Relaxed structures from a DFT study of WOCl4 adsorbed on bare Co(0001)

They can include metastable forms and reference structures, such as a clean host or a free molecule. Learned potentials proposed many of the starting structures, and made any amorphous part.

A slab (Cl4Co64OW, net moment 115.9 μB), relaxed in r2SCAN+rVV10 with the first 32 atoms held:
70
Lattice="9.8533 0 0 -4.9267 8.5332 0 0 0 27" pbc="T T F"
Co 0 1.422 5
Co 2.463 1.422 5
Co 4.927 1.422 5
Co 7.39 1.422 5
Co -1.232 3.555 5
Co 1.232 3.555 5
Co 3.695 3.555 5
Co 6.158 3.555 5
Co -2.463 5.689 5
Co 0 5.689 5
Co 2.463 5.689 5
Co 4.927 5.689 5
Co -3.695 7.822 5
Co -1.232 7.822 5
Co 1.232 7.822 5
Co 3.695 7.822 5
Co 1.232 0.711 7.001
Co 3.695 0.711 7.001
Co 6.158 0.711 7.001
Co 8.622 0.711 7.001
Co 0 2.844 7.001
Co 2.463 2.844 7.001
Co 4.927 2.844 7.001
Co 7.39 2.844 7.001
Co -1.232 4.978 7.001
Co 1.232 4.978 7.001
Co 3.695 4.978 7.001
Co 6.158 4.978 7.001
Co -2.463 7.111 7.001
Co 0 7.111 7.001
Co 2.463 7.111 7.001
Co 4.927 7.111 7.001
Co -0.03 1.431 9.048
Co -1.273 3.565 9.034
Co 3.659 3.564 9.042
Co 6.123 3.577 9.049
Co -0.036 5.707 9.035
Co 2.425 5.71 9.04
Co 4.894 5.709 9.04
Co 3.668 7.839 9.041
Co 2.423 1.444 9.082
Co 4.894 1.417 9.097
Co 7.337 1.431 9.083
Co 1.2 3.57 9.051
Co -2.501 5.727 9.074
Co -3.702 7.843 9.094
Co -1.272 7.837 9.107
Co 1.197 7.863 9.08
Co -1.261 4.97 10.938
Co 3.671 4.997 10.949
Co 1.163 0.74 11.025
Co 8.592 0.721 10.957
Co -0.05 2.864 10.951
Co 2.441 2.912 11.006
Co 4.898 2.881 10.959
Co 7.358 2.866 10.974
Co 1.221 4.979 10.951
Co 6.112 4.991 10.968
Co 0.033 7.067 10.99
Co 2.469 7.12 10.954
Co 4.9 7.132 10.963
Co 3.663 0.706 11.081
Co 6.129 0.754 11.143
Co -2.501 7.085 11.133
Cl 2.369 1.621 12.919
O 0.387 6.756 13.02
W -0.586 8.165 13.259
Cl 6.187 1.166 13.448
Cl -2.628 6.859 13.435
Cl 3.96 0.129 15.497

A slab (Cl4Co64OW, net moment 116.2 μB), relaxed in r2SCAN+rVV10 with the first 32 atoms held:
70
Lattice="9.8533 0 0 -4.9267 8.5332 0 0 0 27" pbc="T T F"
Co 0 1.422 5
Co 2.463 1.422 5
Co 4.927 1.422 5
Co 7.39 1.422 5
Co -1.232 3.555 5
Co 1.232 3.555 5
Co 3.695 3.555 5
Co 6.158 3.555 5
Co -2.463 5.689 5
Co 0 5.689 5
Co 2.463 5.689 5
Co 4.927 5.689 5
Co -3.695 7.822 5
Co -1.232 7.822 5
Co 1.232 7.822 5
Co 3.695 7.822 5
Co 1.232 0.711 7.001
Co 3.695 0.711 7.001
Co 6.158 0.711 7.001
Co 8.622 0.711 7.001
Co 0 2.844 7.001
Co 2.463 2.844 7.001
Co 4.927 2.844 7.001
Co 7.39 2.844 7.001
Co -1.232 4.978 7.001
Co 1.232 4.978 7.001
Co 3.695 4.978 7.001
Co 6.158 4.978 7.001
Co -2.463 7.111 7.001
Co 0 7.111 7.001
Co 2.463 7.111 7.001
Co 4.927 7.111 7.001
Co 2.406 1.442 9.033
Co -1.271 3.576 9.038
Co 1.199 3.584 9.043
Co 3.678 3.568 9.047
Co 4.896 5.711 9.027
Co -0.029 1.431 9.053
Co 7.342 1.438 9.076
Co 4.918 1.462 9.056
Co 6.118 3.579 9.066
Co -2.484 5.727 9.073
Co -0.028 5.681 9.06
Co 2.413 5.722 9.061
Co -1.257 7.825 9.053
Co 3.659 7.831 9.055
Co -3.718 7.85 9.099
Co 1.191 7.856 9.115
Co 3.664 0.769 10.891
Co -0.027 2.836 10.946
Co 2.422 2.89 10.926
Co 3.667 4.994 10.943
Co 8.614 0.736 10.958
Co 7.376 2.885 10.956
Co -1.304 4.963 11.021
Co 1.24 4.97 11.031
Co 6.13 4.995 10.957
Co -0.05 7.098 11.015
Co 2.464 7.131 11.044
Co 4.892 7.093 10.951
Co 1.226 0.739 11.08
Co 4.893 2.897 11.091
Co -2.503 7.157 11.094
Co 6.193 0.712 11.18
O 4.621 1.487 12.589
Cl -0.058 5.577 12.939
W -0.38 8.287 13.111
Cl -2.849 8.252 13.227
Cl 2.08 8.285 13.289
Cl -0.467 7.775 15.368

A slab (Cl4Co64OW, net moment 115.9 μB), relaxed in r2SCAN+rVV10 with the first 32 atoms held:
70
Lattice="9.8533 0 0 -4.9267 8.5332 0 0 0 27" pbc="T T F"
Co 0 1.422 5
Co 2.463 1.422 5
Co 4.927 1.422 5
Co 7.39 1.422 5
Co -1.232 3.555 5
Co 1.232 3.555 5
Co 3.695 3.555 5
Co 6.158 3.555 5
Co -2.463 5.689 5
Co 0 5.689 5
Co 2.463 5.689 5
Co 4.927 5.689 5
Co -3.695 7.822 5
Co -1.232 7.822 5
Co 1.232 7.822 5
Co 3.695 7.822 5
Co 1.232 0.711 7.001
Co 3.695 0.711 7.001
Co 6.158 0.711 7.001
Co 8.622 0.711 7.001
Co 0 2.844 7.001
Co 2.463 2.844 7.001
Co 4.927 2.844 7.001
Co 7.39 2.844 7.001
Co -1.232 4.978 7.001
Co 1.232 4.978 7.001
Co 3.695 4.978 7.001
Co 6.158 4.978 7.001
Co -2.463 7.111 7.001
Co 0 7.111 7.001
Co 2.463 7.111 7.001
Co 4.927 7.111 7.001
Co -0.017 1.426 9.047
Co 7.366 1.436 9.046
Co -1.262 3.563 9.037
Co 2.405 5.7 9.048
Co 4.931 5.711 9.042
Co -1.262 7.825 9.043
Co 1.204 7.843 9.043
Co 2.426 1.441 9.07
Co 4.902 1.444 9.058
Co 3.666 3.543 9.07
Co 1.226 3.587 9.097
Co 6.121 3.575 9.094
Co -2.495 5.699 9.082
Co -0.016 5.69 9.081
Co -3.713 7.836 9.094
Co 3.68 7.822 9.056
Co 3.704 0.712 10.942
Co -0.025 2.845 10.945
Co 3.66 5.042 10.896
Co 1.191 0.742 11.021
Co 6.143 0.707 10.963
Co 8.58 0.724 10.954
Co 7.398 2.843 10.977
Co -1.256 4.979 10.959
Co -2.446 7.096 11.039
Co -0.022 7.133 10.961
Co 2.45 7.145 10.974
Co 2.437 2.8 11.078
Co 4.915 2.85 11.057
Co 6.109 4.973 11.059
Co 4.865 7.107 11.063
Co 1.201 5.005 11.152
Cl -3.653 7.875 12.855
O 2.701 2.785 13.105
W 3.133 4.48 13.091
Cl 5.587 3.755 13.154
Cl 0.909 5.239 13.467
Cl 3.801 5.924 14.756

A slab (Cl4Co64OW, net moment 102.7 μB), relaxed in rev-vdW-DF2 with the first 32 atoms held:
70
Lattice="9.8918 0 0 -4.9459 8.5665 0 0 0 27.1053" pbc="T T F"
Co 0 1.428 5.019
Co 2.473 1.428 5.019
Co 4.946 1.428 5.019
Co 7.419 1.428 5.019
Co -1.237 3.569 5.019
Co 1.237 3.569 5.019
Co 3.709 3.569 5.019
Co 6.182 3.569 5.019
Co -2.473 5.711 5.019
Co 0 5.711 5.019
Co 2.473 5.711 5.019
Co 4.946 5.711 5.019
Co -3.709 7.853 5.019
Co -1.237 7.853 5.019
Co 1.237 7.853 5.019
Co 3.709 7.853 5.019
Co 1.237 0.714 7.028
Co 3.709 0.714 7.028
Co 6.182 0.714 7.028
Co 8.656 0.714 7.028
Co 0 2.855 7.028
Co 2.473 2.855 7.028
Co 4.946 2.855 7.028
Co 7.419 2.855 7.028
Co -1.237 4.997 7.028
Co 1.237 4.997 7.028
Co 3.709 4.997 7.028
Co 6.182 4.997 7.028
Co -2.473 7.139 7.028
Co 0 7.139 7.028
Co 2.473 7.139 7.028
Co 4.946 7.139 7.028
Co 2.465 1.432 9.049
Co 4.957 1.429 9.047
Co -1.235 3.567 9.046
Co 2.481 5.704 9.049
Co 0.004 1.428 9.074
Co 7.417 1.421 9.059
Co 3.713 3.549 9.076
Co 1.24 3.562 9.073
Co 6.173 3.569 9.07
Co -2.473 5.724 9.07
Co 0.005 5.715 9.052
Co 4.948 5.71 9.055
Co -1.229 7.827 9.093
Co 3.721 7.848 9.053
Co -3.68 7.859 9.095
Co 1.234 7.854 9.08
Co 1.221 0.731 11.049
Co 3.693 0.721 10.95
Co 6.203 0.726 11.03
Co 8.647 0.696 10.979
Co -0.034 2.881 11.025
Co 7.432 2.872 10.97
Co -1.236 4.994 10.965
Co 1.266 4.998 10.971
Co 3.721 4.991 10.993
Co 6.176 4.987 10.983
Co 2.509 7.129 10.984
Co 4.931 7.139 10.99
Co 4.94 2.837 11.062
Co 2.477 2.864 11.051
Co 0.059 7.083 11.071
Co -2.499 7.131 11.161
Cl 1.099 2.26 12.882
Cl 5.628 1.64 13.125
O 0.167 7.173 13.075
W -1.102 8.388 13.114
Cl -2.918 6.897 13.43
Cl 3.241 0.872 15.091

A slab (Cl4Co64OW, net moment 105.3 μB), relaxed in vdW-DF2 with the first 32 atoms held:
70
Lattice="10.2031 0 0 -5.1016 8.8362 0 0 0 27.9585" pbc="T T F"
Co 0 1.472 5.178
Co 2.55 1.472 5.178
Co 5.102 1.472 5.178
Co 7.652 1.472 5.178
Co -1.276 3.681 5.178
Co 1.276 3.681 5.178
Co 3.826 3.681 5.178
Co 6.377 3.681 5.178
Co -2.55 5.891 5.178
Co 0 5.891 5.178
Co 2.55 5.891 5.178
Co 5.102 5.891 5.178
Co -3.826 8.1 5.178
Co -1.276 8.1 5.178
Co 1.276 8.1 5.178
Co 3.826 8.1 5.178
Co 1.276 0.736 7.249
Co 3.826 0.736 7.249
Co 6.377 0.736 7.249
Co 8.928 0.736 7.249
Co 0 2.945 7.249
Co 2.55 2.945 7.249
Co 5.102 2.945 7.249
Co 7.652 2.945 7.249
Co -1.276 5.155 7.249
Co 1.276 5.155 7.249
Co 3.826 5.155 7.249
Co 6.377 5.155 7.249
Co -2.55 7.363 7.249
Co 0 7.363 7.249
Co 2.55 7.363 7.249
Co 5.102 7.363 7.249
Co 2.568 1.478 9.331
Co -1.258 3.673 9.342
Co 6.386 3.685 9.33
Co 2.55 5.881 9.344
Co 5.11 5.887 9.337
Co 3.838 8.096 9.324
Co 0.012 1.479 9.351
Co 5.125 1.454 9.367
Co 7.652 1.46 9.358
Co 1.285 3.676 9.387
Co 3.823 3.668 9.354
Co -2.539 5.907 9.357
Co 0.023 5.896 9.357
Co -3.799 8.092 9.351
Co -1.263 8.083 9.413
Co 1.268 8.11 9.383
Co 1.289 0.727 11.305
Co 8.953 0.729 11.315
Co 5.099 2.972 11.325
Co 7.66 2.966 11.314
Co 6.372 5.14 11.325
Co -1.302 5.15 11.304
Co 3.864 5.164 11.325
Co 2.589 7.35 11.31
Co 5.082 7.366 11.314
Co 3.824 0.792 11.388
Co -0.037 2.922 11.403
Co 2.598 2.925 11.423
Co 1.309 5.166 11.38
Co 0.047 7.292 11.422
Co 6.425 0.772 11.45
Co -2.6 7.353 11.455
Cl 1.211 3.713 13.309
O 0.026 7.313 13.457
W 4.328 0.079 13.59
Cl 6.541 1.147 13.877
Cl -2.945 7.756 13.887
Cl 3.593 1.549 15.279

A slab (Cl4Co64OW, net moment 103.2 μB), relaxed in rev-vdW-DF2 with the first 32 atoms held:
70
Lattice="9.8918 0 0 -4.9459 8.5665 0 0 0 27.1053" pbc="T T F"
Co 0 1.428 5.019
Co 2.473 1.428 5.019
Co 4.946 1.428 5.019
Co 7.419 1.428 5.019
Co -1.237 3.569 5.019
Co 1.237 3.569 5.019
Co 3.709 3.569 5.019
Co 6.182 3.569 5.019
Co -2.473 5.711 5.019
Co 0 5.711 5.019
Co 2.473 5.711 5.019
Co 4.946 5.711 5.019
Co -3.709 7.853 5.019
Co -1.237 7.853 5.019
Co 1.237 7.853 5.019
Co 3.709 7.853 5.019
Co 1.237 0.714 7.028
Co 3.709 0.714 7.028
Co 6.182 0.714 7.028
Co 8.656 0.714 7.028
Co 0 2.855 7.028
Co 2.473 2.855 7.028
Co 4.946 2.855 7.028
Co 7.419 2.855 7.028
Co -1.237 4.997 7.028
Co 1.237 4.997 7.028
Co 3.709 4.997 7.028
Co 6.182 4.997 7.028
Co -2.473 7.139 7.028
Co 0 7.139 7.028
Co 2.473 7.139 7.028
Co 4.946 7.139 7.028
Co -1.228 3.567 9.045
Co 4.969 5.721 9.032
Co 0.012 1.425 9.061
Co 2.465 1.43 9.073
Co 4.951 1.435 9.063
Co 7.425 1.423 9.053
Co 3.71 3.543 9.073
Co 1.261 3.582 9.101
Co 6.178 3.573 9.07
Co -2.476 5.708 9.086
Co 0.009 5.703 9.07
Co 2.451 5.71 9.057
Co -1.237 7.844 9.06
Co 3.721 7.842 9.063
Co -3.702 7.851 9.089
Co 1.241 7.858 9.054
Co 3.698 5.051 10.922
Co 1.219 0.723 11.034
Co 3.744 0.71 10.975
Co 6.197 0.706 10.99
Co 8.637 0.718 10.988
Co -0.008 2.841 10.977
Co 7.451 2.843 10.976
Co -1.238 4.987 10.98
Co 6.167 4.964 11.043
Co 0.003 7.153 10.985
Co 2.478 7.166 11.004
Co 2.465 2.798 11.089
Co 4.98 2.851 11.053
Co 1.229 5.025 11.148
Co -2.439 7.118 11.052
Co 4.917 7.127 11.055
Cl -3.663 7.865 12.862
O 2.648 2.825 13.1
W 3.01 4.555 13.081
Cl 5.467 3.907 13.154
Cl 0.737 5.219 13.406
Cl 3.606 6.066 14.727

A slab (Cl4Co64OW, net moment 105.4 μB), relaxed in vdW-DF2 with the first 32 atoms held:
70
Lattice="10.2031 0 0 -5.1016 8.8362 0 0 0 27.9585" pbc="T T F"
Co 0 1.472 5.178
Co 2.55 1.472 5.178
Co 5.102 1.472 5.178
Co 7.652 1.472 5.178
Co -1.276 3.681 5.178
Co 1.276 3.681 5.178
Co 3.826 3.681 5.178
Co 6.377 3.681 5.178
Co -2.55 5.891 5.178
Co 0 5.891 5.178
Co 2.55 5.891 5.178
Co 5.102 5.891 5.178
Co -3.826 8.1 5.178
Co -1.276 8.1 5.178
Co 1.276 8.1 5.178
Co 3.826 8.1 5.178
Co 1.276 0.736 7.249
Co 3.826 0.736 7.249
Co 6.377 0.736 7.249
Co 8.928 0.736 7.249
Co 0 2.945 7.249
Co 2.55 2.945 7.249
Co 5.102 2.945 7.249
Co 7.652 2.945 7.249
Co -1.276 5.155 7.249
Co 1.276 5.155 7.249
Co 3.826 5.155 7.249
Co 6.377 5.155 7.249
Co -2.55 7.363 7.249
Co 0 7.363 7.249
Co 2.55 7.363 7.249
Co 5.102 7.363 7.249
Co 0.019 1.462 9.345
Co 7.664 1.466 9.338
Co -1.267 3.675 9.325
Co 5.105 5.895 9.331
Co -1.274 8.089 9.342
Co 1.286 8.101 9.33
Co 2.546 1.476 9.358
Co 5.111 1.487 9.356
Co 1.304 3.692 9.384
Co 3.832 3.664 9.413
Co 6.368 3.672 9.352
Co -2.542 5.895 9.351
Co 0.019 5.876 9.359
Co 2.546 5.87 9.368
Co -3.815 8.092 9.388
Co 3.849 8.085 9.354
Co 3.868 0.729 11.302
Co 6.399 0.716 11.325
Co 8.905 0.745 11.327
Co -0.023 2.934 11.311
Co 7.688 2.944 11.316
Co -1.283 5.145 11.316
Co 6.382 5.14 11.304
Co 0.005 7.383 11.315
Co 2.569 7.383 11.324
Co 1.252 0.747 11.38
Co 2.514 2.872 11.422
Co 3.853 5.204 11.386
Co -2.497 7.335 11.409
Co 5.07 7.341 11.419
Co 5.166 2.93 11.455
Co 1.242 5.191 11.455
Cl -3.746 8.13 13.309
O 2.534 2.889 13.46
W 3.358 4.478 13.591
Cl 5.516 3.278 13.876
Cl 1.167 5.586 13.883
Cl 4.13 5.921 15.286
